Relaxed crystal structures

Ca2GdRuO6 (C2/m), relaxed in r2SCAN+rVV10:
{"group": "C2/m", "cell": {"a": 9.648, "b": 5.707, "c": 5.688, "beta": 123.71}, "sites": [["Ca", "4i", 0.2458, 0, 0.7174], ["Gd", "2a", 0, 0, 0], ["Ru", "2d", 0, 0.5, 0.5], ["O", "4i", 0.2742, 0, 0.1537], ["O", "8j", 0.0684, 0.2623, 0.3393]]}

Sr2ScRuO6 (C2/m), relaxed in r2SCAN+rVV10:
{"group": "C2/m", "cell": {"a": 9.717, "b": 5.605, "c": 5.652, "beta": 125.42}, "sites": [["Sr", "4i", 0.2494, 0, 0.7463], ["Sc", "2a", 0, 0, 0], ["Ru", "2d", 0, 0.5, 0.5], ["O", "4i", 0.2581, 0, 0.2041], ["O", "8j", 0.0283, 0.2569, 0.2868]]}

Ba2ScRuO6 (Fm-3m), relaxed in r2SCAN+rVV10:
{"group": "Fm-3m", "cell": {"a": 8.113}, "sites": [["Ba", "8c", 0.25, 0.25, 0.25], ["Sc", "4a", 0, 0, 0], ["Ru", "4b", 0.5, 0.5, 0.5], ["O", "24e", 0.2585, 0, 0]]}
